Relaxed structures: amorphous Ti35Zr6Te59 oxide

A learned potential made each cell by melting and quenching, and DFT then relaxed it at 0 K.

A cell of the glass, with its volume free (O68Te20Ti12Zr2), relaxed in r2SCAN+rVV10:
102
Lattice="11.4955 0 0 0 11.4955 0 0 0 11.4955" pbc="T T T"
O 6.457 8.077 0.007
O 9.62 0.453 0.151
Ti 1.615 2.496 0.166
O 9.128 3.147 0.167
O 4.578 4.676 0.199
O 2.243 8.421 0.218
Te 4.793 2.607 0.34
O 11.198 6.546 0.371
Te 2.994 6.729 0.379
Ti 10.938 8.273 0.604
O 6.695 0.427 0.805
Ti 11.346 0.094 0.947
O 1.114 4.103 0.957
O 4.742 9.897 1.192
O 3.028 1.967 1.366
O 6.778 3.886 1.519
O 4.323 7.23 1.691
O 0.257 1.789 1.752
Ti 8.514 3.595 1.887
O 1.579 11.078 1.864
O 9.62 8.085 2.049
Ti 5.8 8.288 2.008
O 7.339 9.576 1.986
O 9.271 5.223 2.24
O 0.462 8.51 2.223
O 10.377 10.725 2.315
O 7.049 6.96 2.461
Te 7.546 11.326 2.487
O 9.267 2.209 2.865
Te 1.209 4.974 2.892
Te 2.087 9.626 2.878
O 4.976 2.639 2.993
Ti 8.725 6.722 3.048
O 2.593 3.813 3.323
Te 5.694 4.345 3.257
Ti 11.019 2.086 3.38
Ti 10.545 9.26 3.386
Zr 3.12 1.717 3.455
O 6.052 0.01 3.608
O 11.309 3.877 3.583
O 5.34 8.871 3.727
O 3.317 11.06 3.813
O 7.365 3.641 3.889
O 0.672 9.871 4.225
O 1.26 1.594 4.355
O 10.079 7.506 4.403
O 9.018 9.963 4.523
Ti 4.892 10.319 4.646
O 1.394 5.713 4.784
O 8.097 5.975 4.772
O 10.549 0.862 4.876
O 5.033 4.215 5.194
O 3.928 1.692 5.335
Te 8.598 4.241 5.536
Te 0.665 0.347 5.904
O 3.719 9.289 5.914
Te 8.957 11.23 5.901
Te 5.431 2.586 6.121
O 5.989 10.698 6.116
Te 2.132 4.718 6.229
Te 9.479 7.301 6.234
O 9.724 5.475 6.627
O 10.578 10.759 6.717
O 7.281 3.994 6.79
O 11.179 7.734 6.893
O 2.754 6.34 7.035
O 0.397 1.756 7.135
O 8.174 9.988 7.246
O 0.731 4.876 7.415
Te 4.091 8.181 7.366
O 4.413 3.078 7.632
Ti 6.332 10.677 7.876
O 5.633 0.765 8.313
Zr 0.928 6.88 8.258
O 2.462 8.501 8.268
O 5.063 9.517 8.45
O 2.573 1.16 8.643
O 0.476 11.007 8.882
Ti 0.627 1.447 9.011
Ti 4.165 1.75 9.033
O 7.944 7.977 9.058
O 10.633 6.145 9.179
Te 9.159 9.524 9.195
O 10.143 1.734 9.251
O 7.766 10.747 9.575
O 0.394 8.368 9.676
Te 4.948 5.014 9.811
O 0.907 3.054 9.942
O 6.692 5.723 9.886
O 5.673 3.046 10.045
O 1.572 5.767 10.035
Te 1.509 9.857 10.012
O 4.133 6.834 10.347
Te 8.768 1.658 10.492
Te 11.363 5.065 10.546
O 3.29 2.765 10.573
O 4.507 0.602 10.798
Te 7.839 7.077 10.808
O 0.917 0.861 11.011
O 9.277 8.719 11.041
Te 5.633 10.621 11.239
O 0.119 9.98 11.436

A cell of the glass, with its volume free (O68Te20Ti12Zr2), relaxed in r2SCAN+rVV10:
102
Lattice="11.3904 0 0 0 11.3904 0 0 0 11.3904" pbc="T T T"
O 0.813 1.755 0.042
O 1.317 7.113 0.007
Te 7.359 7.491 0.088
Zr 4.516 9.373 0.114
Ti 10.547 1.145 0.407
Ti 2.818 6.147 0.368
O 6.872 2.221 0.579
O 10.722 10.459 0.709
O 9.542 2.797 0.868
O 4.079 7.247 0.926
O 5.336 11.104 0.981
O 8.588 0.448 1.156
O 6.265 8.458 1.248
O 4.612 4.301 1.352
Te 9.096 10.013 1.545
O 2.5 0.324 1.72
Te 2.648 2.21 1.732
O 2.152 5.171 1.785
O 8.749 7.517 1.941
O 10.849 5.841 2.143
O 3.977 9.329 2.2
Ti 7.71 1.964 2.257
O 4.405 1.935 2.519
O 0.217 3.205 2.491
O 11.184 0.694 2.563
O 6.109 6.196 2.731
Te 4.922 0.028 2.77
O 7.01 3.648 2.818
Ti 4.899 7.859 2.755
Te 1.077 10.631 2.787
Ti 0.844 4.921 2.998
Te 9.169 6.052 3.04
O 6.694 0.764 3.137
Te 5.396 4.525 3.106
O 9.12 2.165 3.481
O 6.116 8.962 3.748
Te 10.91 2.31 3.994
O 3.858 7.102 4.044
O 10.978 9.72 3.993
O 1.793 0.233 4.196
O 2.038 3.367 4.371
O 1.252 6.103 4.383
O 10.648 4.405 4.48
O 9.84 6.957 4.525
O 2.361 9.191 4.878
Ti 2.387 7.459 5.153
O 7.651 10.364 5.385
Te 6.072 9.174 5.626
O 4.725 10.501 5.619
Ti 11.094 5.814 5.669
Te 10.695 9.205 5.793
O 3.594 1.461 5.851
O 4.353 4.265 5.864
O 0.424 7.689 6.04
Zr 2.579 10.961 5.969
O 9.714 0.76 6.111
Te 2.612 3.06 6.126
O 7.016 4.881 6.363
O 7.841 7.641 6.392
O 1.155 1.416 6.551
O 0.538 10.388 6.585
O 0.776 4.806 6.749
Te 7.927 0.205 6.824
O 3.019 7.15 6.852
O 9.882 5.787 7.208
Te 5.516 4.454 7.348
Te 10.997 1.09 7.606
O 10.411 2.904 7.655
Te 8.154 6.458 7.741
O 3.013 9.768 7.723
O 6.573 10.146 7.794
O 5.207 6.199 8.032
Te 4.226 8.075 7.97
O 8.988 10.642 8.055
Ti 11.383 4.414 8.386
Te 4.875 0.593 8.498
O 3.683 2.028 8.877
O 0.672 6.203 8.903
O 8.747 7.966 8.938
O 1.239 3.273 9.086
O 6.332 1.582 9.18
Ti 7.714 9.595 9.194
O 1.661 0.27 9.306
O 0.594 8.931 9.344
Ti 2.176 9.887 9.57
O 3.432 8.083 9.664
O 8.09 3.209 9.841
O 4.36 10.789 9.854
Ti 2.084 1.924 9.952
O 10.353 4.726 10.087
Te 11.321 7.355 10.146
O 6.287 8.483 10.123
O 9.655 1.095 10.269
O 7.366 10.989 10.269
O 3.551 5.016 10.477
Ti 7.719 1.351 10.558
Te 5.138 4.023 10.894
O 6.347 5.443 10.923
Te 8.913 4.23 11.152
O 8.604 9.095 11.316
O 2.528 9.735 11.294
O 3.361 2.273 11.367

A cell of the glass, with its volume free (O68Te20Ti12Zr2), relaxed in r2SCAN+rVV10:
102
Lattice="11.3664 0 0 0 11.3664 0 0 0 11.3664" pbc="T T T"
O 1.77 3.119 0.068
O 4.188 4.521 0.141
Te 4.129 0.337 0.442
Te 2.324 8.025 0.444
O 6.805 9.726 0.376
O 9.861 5.529 0.588
Te 5.678 5.655 0.589
O 7.94 1.486 0.825
O 10.931 8.9 0.796
O 2.298 9.857 0.895
O 6.702 4.126 1.064
Ti 6.369 2.265 1.291
Ti 7.809 10.951 1.267
O 7.298 6.901 1.465
O 0.727 1.189 1.559
Te 0.153 10.644 1.699
O 6.008 0.379 1.83
O 3.407 1.36 1.847
Te 9.677 4.069 1.872
O 9.62 10.956 2.028
O 0.076 3.711 2.149
Zr 1.904 2.792 2.223
O 2.492 4.764 2.212
O 2.907 7.527 2.18
O 5.107 5.812 2.426
O 7.336 10.286 3.125
O 6.013 2.375 3.188
O 9.719 5.351 3.264
Te 7.635 6.838 3.294
O 9.016 8.216 3.335
Te 3.43 5.82 3.389
Ti 6.136 0.542 3.779
O 6.256 7.888 4.024
Te 3.078 9.769 4.089
O 4.694 10.724 4.055
O 1.821 2.446 4.238
O 4.054 4.148 4.249
Te 8.892 9.967 4.244
O 9.597 3.052 4.27
O 7.957 0.778 4.467
O 0.741 5.456 4.676
Te 0.161 7.445 4.715
Ti 5.442 3.179 4.976
O 3.897 8.369 5.011
Ti 10.434 4.677 5.05
O 6.977 4.017 5.184
O 5.581 1.358 5.417
O 10.047 6.573 5.523
Te 8.741 2.086 5.643
O 2.07 10.329 5.556
Ti 5.669 8.582 5.703
O 10.653 9.033 5.729
O 7.885 9.204 5.738
O 10.236 0.931 5.816
Te 1.943 3.249 5.92
O 1.433 7.604 6.085
O 0.092 3.419 6.235
O 9.165 4.518 6.504
Te 7.621 5.638 6.472
O 1.829 1.566 6.837
O 4.807 3.553 6.767
O 5.253 10.03 6.775
O 5.586 7.323 6.923
Ti 9.277 8.473 7.173
Zr 1.196 9.394 7.23
Ti 11.245 1.168 7.407
Te 6.158 0.18 7.541
O 8.449 6.937 7.692
O 11.198 10.807 7.763
O 6.854 4.903 8.019
O 4.576 1.071 8.114
O 10.916 8.005 8.058
O 9.816 2.064 8.195
O 6.915 2.19 8.238
O 2.488 10.632 8.277
Te 0.733 6.391 8.405
Te 5.55 3.515 8.482
O 8.624 9.526 8.45
Ti 2.749 0.962 8.615
O 1.869 7.93 8.707
Te 4.56 7.624 8.896
O 3.054 3.179 8.973
O 0.862 1.475 9.109
O 4.315 5.807 9.089
O 6.258 10.686 9.275
O 10.482 5.741 9.388
O 6.333 7.827 9.614
Te 8.834 2.059 9.839
O 1.608 5.659 9.989
Ti 7.316 9.36 10.01
O 8.396 3.849 10.052
Ti 2.79 4.287 10.315
Te 8.883 5.942 10.327
Te 10.361 9.419 10.394
O 2.76 0.818 10.552
O 8.991 7.956 10.567
O 8.876 10.534 10.837
Ti 0.727 1.628 10.922
O 10.422 2.368 10.909
O 4.026 7.916 10.977
O 0.065 11.107 11.175
O 5.219 1.852 11.259

A cell of the glass, with its volume free (O68Te20Ti12Zr2), relaxed in r2SCAN+rVV10:
102
Lattice="11.2739 0 0 0 11.2739 0 0 0 11.2739" pbc="T T T"
Te 1.068 4.683 0.087
O 8.483 9.448 0.099
O 3.464 10.452 0.12
Ti 6.816 8.567 0.158
Te 1.278 7.927 0.348
O 9.186 3.172 0.404
O 11.215 6.562 0.378
O 11.109 9.324 0.49
O 5.897 7.2 0.96
O 7.78 0.961 1.26
Ti 5.48 5.451 1.478
Te 2.913 1.318 1.586
Te 9.605 9.568 1.623
O 4.912 0.421 1.774
O 5.787 3.506 1.814
O 6.429 9.748 1.777
O 9.216 7.778 2.032
Te 4.259 9.853 1.963
O 1.092 1.714 2.123
O 3.943 5.321 2.375
Ti 6.734 0.242 2.494
Te 8.67 3.496 2.466
O 9.914 4.885 2.466
O 2.615 10.934 2.501
O 1.255 6.179 2.714
O 6.756 5.666 2.983
O 9.842 2.187 3.111
O 3.466 2.355 3.124
Zr 10.572 6.618 3.179
O 0.087 8.687 3.246
Te 2.971 6.784 3.372
Te 5.14 3.252 3.545
Ti 0.239 1.708 3.731
O 6.163 1.681 3.744
O 4.773 10.125 3.869
O 7.759 11.057 4.044
O 10.787 11.216 4.076
Te 6.888 7.069 4.246
O 0.653 3.462 4.364
O 8.142 3.845 4.433
O 4.936 7.353 4.395
O 9.119 6.875 4.631
Te 0.596 9.771 4.718
O 2.872 5.548 4.801
O 2.596 8.295 4.795
O 1.542 1.113 5.096
O 0.19 6.134 5.213
Ti 4.204 9.059 5.266
Ti 1.305 4.63 5.475
Te 7.033 0.319 5.72
O 6.829 5.901 5.745
O 10.743 8.8 5.913
O 6.243 9.283 5.896
Te 3.187 1.094 5.963
O 5.774 3.45 6.13
Ti 7.683 4.162 6.08
O 3.265 10.483 6.108
Ti 10.067 7.071 6.218
O 8.025 1.98 6.367
O 2.984 3.632 6.37
O 9.301 4.986 6.663
O 8.339 10.76 6.818
Te 4.518 4.729 6.886
O 0.651 3.997 7.161
O 4.34 8.221 7.184
O 8.674 7.736 7.486
Te 9.494 1.048 7.615
O 2.529 1.393 7.684
Te 6.113 8.853 7.747
O 10.904 6.645 7.936
Ti 10.348 4.528 8.131
O 5.515 10.591 8.122
O 7.151 4.096 8.229
O 2.91 5.357 8.284
Te 2.507 8.261 8.354
O 9.756 2.904 8.48
Zr 2.094 3.261 8.527
O 4.496 3.497 8.522
O 10.815 10.956 8.64
Te 6.007 2.161 8.79
O 5.547 6.03 8.844
O 2.869 10.04 8.82
O 8.324 0.91 9.097
Te 9.532 7.486 9.159
O 9.107 5.591 9.341
O 0.433 4.643 9.607
O 0.939 1.971 9.707
O 3.633 7.588 9.7
O 4.658 1.187 9.822
Te 7.079 5.291 9.775
O 1.062 8.275 9.772
Ti 4.354 10.659 9.798
Ti 3.805 5.67 9.887
O 7.582 7.347 10.026
Te 0.446 0.222 10.186
O 6.829 2.601 10.411
O 5.694 9.449 10.381
O 2.68 3.905 10.471
Ti 8.548 1.693 10.967
O 5.016 4.941 11.064
O 10.171 0.684 11.153
O 2.343 6.152 11.217

A cell of the glass, with its volume free (O66Te20Ti11Zr2), relaxed in r2SCAN+rVV10:
99
Lattice="11.2178 0 0 0 11.2178 0 0 0 11.2178" pbc="T T T"
O 5.56 0.18 0.021
O 0.613 6.293 0.258
Te 1.393 2.117 0.371
Ti 11.178 8.313 0.538
Ti 2.519 9.77 0.464
O 0.032 3.694 0.642
O 2.261 0.321 0.69
Te 9.426 0.32 0.696
O 7.572 2.086 0.773
O 10.007 9.734 0.758
Ti 10.355 5.159 1.199
O 4.128 5.136 1.356
Zr 4.556 7.297 1.384
O 3.961 9.27 1.371
Ti 6.343 1.137 1.485
O 1.252 8.938 1.612
O 7.603 10.666 1.612
O 4.839 2.321 1.682
O 10.271 7.191 1.837
O 6.316 6.62 2.085
O 1.475 2.389 2.224
O 8.785 5.059 2.201
Te 5.329 4.03 2.316
O 9.952 0.762 2.418
Ti 7.926 6.479 3.045
O 7.945 8.432 3.101
O 0.146 5.254 3.157
O 7.045 1.288 3.344
O 3.695 7.36 3.278
Te 1.018 0.866 3.412
O 5.78 10.142 3.469
Te 7.652 10.255 3.494
Te 0.095 7.145 3.698
O 4.386 3.984 3.936
Te 8.482 2.545 4.033
O 2.769 1.239 4.189
O 9.529 6.816 4.307
O 0.038 2.214 4.398
O 7.251 5.858 4.579
Te 4.021 9.934 4.553
O 1.991 3.875 4.788
Te 4.607 6.624 4.781
Ti 0.174 4.368 4.923
O 7.129 3.199 5.161
O 0.563 11.176 5.189
O 9.644 3.98 5.288
O 8.989 1.252 5.351
Te 3.285 2.702 5.392
O 0.553 6.229 5.418
O 4.917 8.438 5.419
O 10.631 8.67 5.446
O 2.28 9.172 5.354
O 3.091 6.26 5.804
Te 8.891 7.989 5.92
O 4.525 11.033 5.993
Ti 10.677 1.261 6.111
Ti 0.881 9.65 6.317
Zr 7.42 4.781 6.395
O 1.703 1.923 6.586
O 8.849 6.324 6.823
O 5.927 6.393 6.829
O 0.613 4.596 6.987
O 7.727 10.458 7.005
Ti 1.758 6.332 7.068
O 10.448 10.867 7.117
Te 6.006 0.67 7.243
O 5.84 3.805 7.345
O 3.097 3.91 7.444
O 0.995 7.937 7.493
O 10.676 2.321 7.621
O 9.336 8.551 7.818
O 1.799 10.316 7.829
Te 1.24 3.116 8
O 3.388 7.567 7.979
O 4.622 1.636 8.225
O 8.388 4.352 8.311
Te 9.03 10.377 8.327
Te 5.228 7.195 8.391
O 5.614 10.501 8.462
O 7.636 1.447 8.572
Te 4.696 3.537 8.806
Ti 2.205 8.929 8.822
O 1.601 5.798 8.979
Te 9.465 6.184 9.162
O 4.758 5.628 9.282
O 7.626 6.803 9.498
Te 8.112 2.937 9.661
O 6.372 3.489 10.032
O 3.58 9.637 9.959
O 7.516 9.596 10.058
Ti 5.451 10.012 10.213
O 9.743 7.805 10.317
O 1.116 8.972 10.308
Te 2.197 5.554 10.742
O 9.296 5.207 10.799
O 5.774 8.144 11.016
O 11.099 1.11 11.062
O 3.103 7.145 11.068
Te 7.793 8.03 11.07

A cell of the glass, with its volume free (O68Te20Ti12Zr2), relaxed in r2SCAN+rVV10:
102
Lattice="11.3246 0 0 0 11.3246 0 0 0 11.3246" pbc="T T T"
O 9.557 2.313 0.147
Te 6.286 2.989 0.113
O 4.822 1.641 0.344
O 9.734 6.601 0.422
O 8.059 4.732 0.521
Te 1.993 7.468 0.656
Te 9.441 8.497 0.684
Te 5.204 9.865 0.692
O 6.861 10.704 0.786
O 5.211 4.356 0.933
Zr 8.353 0.702 1.138
O 2.457 5.47 1.277
O 5.872 8.274 1.361
O 9.779 10.724 1.516
O 7.032 2.265 1.786
Te 11.245 2.621 1.803
Te 3.466 4.005 1.797
O 10.706 4.4 1.917
O 10.931 8.473 1.896
Ti 8.995 5.384 2.202
O 2.814 8.34 2.167
O 1.088 10.673 2.22
O 7.652 6.711 2.346
O 4.445 10.57 2.288
O 9.71 1.841 2.635
Ti 2.727 9.936 3.115
O 8.309 4.114 3.245
Te 6.145 7.347 3.206
Te 10.904 10.076 3.24
O 7.66 0.437 3.316
O 1.015 2.762 3.352
O 4.048 4.645 3.435
O 10.011 6.397 3.477
O 2.873 0.629 3.689
Te 4.641 1.358 3.708
Ti 8.112 2.35 3.692
O 7.029 8.921 3.811
Te 0.263 5.648 4.17
O 1.161 9.366 4.269
O 11.273 0.481 4.534
O 6.552 2.53 4.741
O 3.49 9.419 4.738
Ti 7.187 10.519 4.654
O 5.414 0.089 4.835
O 6.729 6.346 4.873
O 10.635 4.286 5.025
Zr 1.514 1.783 5.115
O 3.817 2.376 5.208
O 8.811 10.698 5.415
O 8.933 2.142 5.454
O 1.864 3.899 5.618
Te 3.682 4.331 5.732
O 0.332 6.773 5.681
Ti 10.184 0.357 6.106
Te 2.153 9.58 6.133
O 2.195 0.126 6.2
Ti 7.348 2.74 6.401
Ti 7.154 5.767 6.47
O 6.502 10.008 6.5
O 11.27 2.046 6.569
O 8.466 4.381 6.573
Ti 10.246 3.646 6.7
O 11.104 10.146 6.65
O 6.067 4.1 6.787
Te 5.081 11.039 7.242
O 2.545 6.526 7.25
O 8.204 7.158 7.266
O 3.842 9.617 7.411
O 7.082 1.321 7.474
Ti 0.683 6.571 7.517
O 3.714 3.857 7.569
O 11.243 4.884 7.635
O 5.837 6.384 7.72
O 9.568 0.236 7.964
O 10.95 7.942 8.068
Te 7.057 8.061 8.445
Ti 10.515 9.667 8.351
O 9.37 2.987 8.517
O 2.042 2.014 8.645
Ti 5.352 4.503 8.566
O 8.471 9.463 8.655
Ti 7.806 11.317 8.672
O 5.976 10.735 8.943
Te 3.375 7.158 9.032
O 0.694 10.535 9.101
Te 1.826 3.803 9.18
O 5.168 2.907 9.487
O 7.033 4.698 9.453
O 4.066 5.462 9.506
O 1.571 6.801 9.51
Te 10.29 1.92 9.737
Te 3.644 1.477 10.031
O 7.734 7.217 10.073
O 0.187 3.423 10.174
Te 8.642 5.469 10.214
O 8.29 0.639 10.254
O 10.471 9.137 10.555
O 2.886 3.181 10.697
Te 0.794 10.704 11.013
O 3.638 7.43 11.082
O 2.024 9.31 11.112
O 2.312 0.616 11.179
